Relaxed structures: P-4m2 Si3Ge(112) [diamond structure (110)] on Pbcn BiVO4(010)

2 cells of Si3Ge(112) on 3 of BiVO4(010), with [1-10] along [001]; the film is strained by −3.0% and −3.9% in the plane and +2.4% along its normal. The learned potential PET-MAD placed the film on the substrate, for up to three pairs of terminations. DFT then relaxed up to 6 Å on each side of the interface, with the rest of the substrate held and the rest of the film rigid, and the same atoms of each slab alone.

The interface (Bi24Ge24H8O96Si72V24), relaxed in r2SCAN+rVV10:
248
Lattice="0 5.2567 0 -15.0413 0 0 0 0 60.48" pbc="T T F"
O -11.775 0.197 6.554
O -6.762 0.197 6.554
O -1.748 0.197 6.554
O -13.301 2.43 6.561
O -8.287 2.43 6.561
O -3.273 2.43 6.561
V -12.535 1.311 7.51
V -7.521 1.311 7.51
V -2.508 1.311 7.51
Bi -10.027 3.939 7.529
Bi -5.013 3.939 7.529
Bi 0.001 3.939 7.529
O -13.811 0.415 8.428
O -8.797 0.415 8.428
O -3.784 0.415 8.428
O -11.254 2.207 8.423
O -6.24 2.207 8.423
O -1.226 2.207 8.423
O -13.842 3.08 9.274
O -8.829 3.08 9.274
O -3.815 3.08 9.274
O -11.226 4.799 9.271
O -6.212 4.799 9.271
O -1.198 4.799 9.271
V -12.535 3.944 10.111
V -7.521 3.944 10.111
V -2.508 3.944 10.111
Bi -10.028 1.316 10.221
Bi -5.014 1.316 10.221
Bi 0 1.316 10.221
O -11.82 2.84 11.144
O -6.806 2.84 11.144
O -1.792 2.84 11.144
O -13.249 5.048 11.146
O -8.235 5.048 11.146
O -3.222 5.048 11.146
O -10.765 0.214 12.501
O -5.751 0.214 12.501
O -0.737 0.214 12.501
O -14.304 2.415 12.501
O -9.29 2.415 12.501
O -4.276 2.415 12.501
Bi -12.534 3.942 13.396
Bi -7.521 3.942 13.396
Bi -2.507 3.942 13.396
V -10.027 1.314 13.548
V -5.014 1.314 13.548
V 0 1.314 13.548
O -13.762 0.438 14.404
O -8.749 0.438 14.404
O -3.735 0.438 14.404
O -11.306 2.19 14.404
O -6.293 2.19 14.404
O -1.279 2.19 14.404
O -13.762 3.066 15.213
O -8.749 3.066 15.213
O -3.735 3.066 15.213
O -11.306 4.819 15.213
O -6.293 4.819 15.213
O -1.279 4.819 15.213
V -10.027 3.942 16.069
V -5.014 3.942 16.069
V 0 3.942 16.069
Bi -12.534 1.314 16.221
Bi -7.521 1.314 16.221
Bi -2.507 1.314 16.221
O -10.765 2.842 17.116
O -5.751 2.842 17.116
O -0.737 2.842 17.116
O -14.304 5.043 17.116
O -9.29 5.043 17.116
O -4.276 5.043 17.116
O -11.797 0.214 18.463
O -6.783 0.214 18.463
O -1.77 0.214 18.463
O -13.272 2.415 18.463
O -8.258 2.415 18.463
O -3.244 2.415 18.463
Bi -10.027 3.942 19.358
Bi -5.014 3.942 19.358
Bi 0 3.942 19.358
V -12.534 1.314 19.511
V -7.521 1.314 19.511
V -2.507 1.314 19.511
O -13.813 0.438 20.366
O -8.799 0.438 20.366
O -3.786 0.438 20.366
O -11.256 2.19 20.366
O -6.242 2.19 20.366
O -1.228 2.19 20.366
O -13.813 3.066 21.176
O -8.799 3.066 21.176
O -3.786 3.066 21.176
O -11.256 4.819 21.176
O -6.242 4.819 21.176
O -1.228 4.819 21.176
V -12.534 3.942 22.031
V -7.521 3.942 22.031
V -2.507 3.942 22.031
Bi -10.027 1.314 22.184
Bi -5.014 1.314 22.184
Bi 0 1.314 22.184
O -11.797 2.842 23.079
O -6.783 2.842 23.079
O -1.77 2.842 23.079
O -13.272 5.043 23.079
O -8.258 5.043 23.079
O -3.244 5.043 23.079
O -4.374 2.501 24.221
O -10.723 0.124 24.436
O -5.612 0.129 24.425
O -14.216 2.405 24.492
O -0.912 0.418 24.587
O -9.191 2.254 24.603
V -4.988 1.392 25.335
Bi -12.557 3.939 25.284
Bi -2.613 4.171 25.279
Bi -7.524 3.703 25.449
V -10.088 1.194 25.569
V -0.055 1.47 25.588
O -3.565 0.705 26.125
O -6.403 2.007 26.158
O -11.488 2.149 26.194
O -14 0.428 26.535
O -1.067 2.524 26.535
O -9.028 0.317 26.649
O -4.043 3.292 26.854
O -11.438 4.911 27.08
O -13.678 3.162 27.217
O -9.039 3.075 27.262
O -1.487 4.936 27.399
O -6.611 4.283 27.528
V -0.037 4.031 27.898
V -9.947 4.329 27.881
Bi -12.562 1.42 28.018
V -5.031 3.987 28.028
Bi -2.55 1.346 28.357
O -4.469 0.216 28.536
Bi -7.403 1.389 29.033
O -11.156 3.203 29.11
O -14.232 5.225 29.149
O -9.382 0.234 29.296
O -0.572 2.829 29.268
O -4.766 2.889 29.475
Si -11.688 3.708 30.602
Si -13.801 4.719 30.711
Ge -2.426 4.999 30.773
Si -0.654 3.441 30.85
Si -4.451 3.764 30.897
Si -7.938 3.275 31.022
Ge -9.709 4.809 31.047
Si -6.393 5.013 31.046
Ge -11.834 2.314 32.636
Si -13.711 0.867 32.659
Si -0.59 2.167 32.803
Ge -4.333 2.301 32.8
Si -2.471 0.856 32.86
Si -9.907 0.983 32.923
Si -6.23 0.931 33.007
Si -8.048 2.288 33.081
Si -11.846 3.49 34.766
Si -4.273 3.5 34.843
Si -0.557 3.513 34.76
Ge -13.707 4.913 34.758
Si -10.023 4.898 34.833
Si -2.434 4.87 34.832
Si -8.113 3.628 34.921
Ge -6.148 4.865 34.913
Si -13.697 0.919 36.826
Si -9.991 0.892 36.797
Si -6.176 0.919 36.826
Si -2.47 0.892 36.797
Si -11.837 2.27 36.805
Ge -8.092 2.258 36.819
Si -4.317 2.27 36.805
Ge -0.571 2.258 36.819
Si -11.862 3.52 38.783
Si -8.047 3.547 38.811
Si -4.341 3.52 38.783
Si -0.527 3.547 38.811
Si -13.709 4.899 38.791
Ge -9.963 4.887 38.804
Si -6.188 4.899 38.791
Ge -2.442 4.887 38.804
Si -13.733 0.892 40.769
Si -9.919 0.919 40.797
Si -6.213 0.892 40.769
Si -2.398 0.919 40.797
Ge -11.834 2.258 40.79
Si -8.059 2.27 40.777
Ge -4.314 2.258 40.79
Si -0.539 2.27 40.777
Si -11.79 3.547 42.783
Si -8.084 3.52 42.754
Si -4.269 3.547 42.783
Si -0.564 3.52 42.754
Ge -13.706 4.887 42.776
Si -9.931 4.899 42.763
Ge -6.185 4.887 42.776
Si -2.41 4.899 42.763
Si -9.956 0.892 44.74
Si -2.435 0.892 44.74
Si -11.802 2.27 44.748
Si -4.282 2.27 44.748
Si -13.661 0.919 44.768
Si -6.141 0.919 44.768
Ge -8.056 2.258 44.761
Ge -0.536 2.258 44.761
Si -11.827 3.52 46.726
Si -4.306 3.52 46.726
Si -13.674 4.899 46.734
Ge -9.928 4.887 46.747
Si -6.153 4.899 46.734
Ge -2.407 4.887 46.747
Si -8.012 3.547 46.754
Si -0.491 3.547 46.754
Si -13.712 0.901 48.699
Si -9.898 0.917 48.739
Si -6.192 0.901 48.699
Si -2.377 0.917 48.739
Ge -11.812 2.258 48.727
Si -8.04 2.273 48.712
Ge -4.291 2.258 48.727
Si -0.519 2.273 48.712
Si -11.784 3.545 50.715
Si -8.069 3.524 50.684
Si -4.263 3.545 50.715
Si -0.548 3.524 50.684
Ge -13.694 4.906 50.711
Si -9.922 4.9 50.691
Ge -6.173 4.906 50.711
Si -2.401 4.9 50.691
Si -13.665 0.938 52.702
Si -9.954 0.884 52.668
Si -6.144 0.938 52.702
Si -2.433 0.884 52.668
Si -11.793 2.275 52.67
Ge -8.067 2.262 52.689
Si -4.272 2.275 52.67
Ge -0.546 2.262 52.689
H -11.763 3.197 53.846
H -4.242 3.197 53.846
H -9.965 5.205 53.83
H -2.445 5.205 53.83
H -8.096 3.239 53.873
H -0.575 3.239 53.873
H -13.665 5.243 53.851
H -6.145 5.243 53.851

The strained slab of P-4m2 Si3Ge(112) [diamond structure (110)] alone (Ge24H8Si72), relaxed in r2SCAN+rVV10:
104
Lattice="0 5.2567 0 -15.0413 0 0 0 0 38.4" pbc="T T F"
Ge -9.966 5.231 7.429
Ge -2.445 5.231 7.429
Si -13.769 5.129 7.664
Si -6.248 5.129 7.664
Si -8.153 4.031 8.402
Si -0.632 4.031 8.402
Si -11.826 4.083 8.366
Si -4.305 4.083 8.366
Si -9.963 0.822 9.79
Si -2.442 0.822 9.791
Si -13.769 0.936 9.769
Si -6.248 0.936 9.77
Ge -11.838 2.295 9.896
Si -8.14 2.28 9.921
Ge -4.317 2.294 9.897
Si -0.619 2.28 9.921
Ge -13.749 4.95 11.831
Si -9.989 4.915 11.847
Ge -6.228 4.95 11.831
Si -2.468 4.915 11.847
Si -11.852 3.558 11.907
Si -8.125 3.553 11.881
Si -4.331 3.558 11.907
Si -0.604 3.553 11.881
Si -10.018 0.903 13.844
Si -2.497 0.903 13.844
Si -13.724 0.93 13.873
Si -6.203 0.93 13.873
Si -11.864 2.281 13.852
Ge -8.119 2.269 13.866
Si -4.344 2.281 13.852
Ge -0.598 2.269 13.866
Si -11.889 3.531 15.83
Si -4.369 3.531 15.83
Si -13.736 4.91 15.838
Si -6.215 4.91 15.838
Si -8.074 3.558 15.858
Si -0.554 3.558 15.858
Ge -9.99 4.898 15.851
Ge -2.47 4.898 15.851
Si -13.761 0.903 17.816
Si -9.946 0.93 17.844
Si -6.24 0.903 17.816
Si -2.425 0.93 17.844
Ge -11.861 2.269 17.837
Si -8.086 2.281 17.824
Ge -4.341 2.269 17.837
Si -0.566 2.281 17.824
Si -8.111 3.531 19.801
Si -0.591 3.531 19.801
Si -11.817 3.558 19.83
Si -4.296 3.558 19.83
Ge -13.733 4.898 19.823
Si -9.958 4.91 19.809
Ge -6.212 4.898 19.823
Si -2.437 4.91 19.809
Si -13.688 0.93 21.815
Si -9.983 0.903 21.787
Si -6.168 0.93 21.815
Si -2.462 0.903 21.787
Si -11.829 2.281 21.795
Ge -8.084 2.269 21.808
Si -4.309 2.281 21.795
Ge -0.563 2.269 21.808
Si -11.854 3.531 23.773
Si -4.333 3.531 23.773
Si -8.039 3.558 23.801
Si -0.519 3.558 23.801
Si -13.701 4.91 23.781
Ge -9.955 4.898 23.794
Si -6.18 4.91 23.781
Ge -2.434 4.898 23.794
Si -13.74 0.912 25.747
Si -6.219 0.912 25.747
Si -9.925 0.928 25.786
Si -2.404 0.928 25.786
Ge -11.839 2.269 25.774
Si -8.067 2.284 25.759
Ge -4.318 2.269 25.774
Si -0.546 2.284 25.759
Si -8.096 3.535 27.731
Si -0.575 3.535 27.731
Si -9.949 4.911 27.738
Si -2.428 4.911 27.738
Si -11.811 3.556 27.763
Si -4.29 3.556 27.763
Ge -13.721 4.917 27.759
Ge -6.2 4.917 27.759
Si -13.692 0.949 29.749
Si -9.981 0.895 29.715
Si -6.171 0.949 29.749
Si -2.46 0.895 29.715
Si -11.82 2.286 29.717
Ge -8.094 2.273 29.736
Si -4.299 2.286 29.717
Ge -0.573 2.273 29.736
H -11.79 3.208 30.893
H -8.123 3.25 30.92
H -4.269 3.208 30.893
H -0.602 3.25 30.92
H -9.992 5.216 30.877
H -2.472 5.216 30.877
H -13.692 5.254 30.898
H -6.172 5.254 30.898
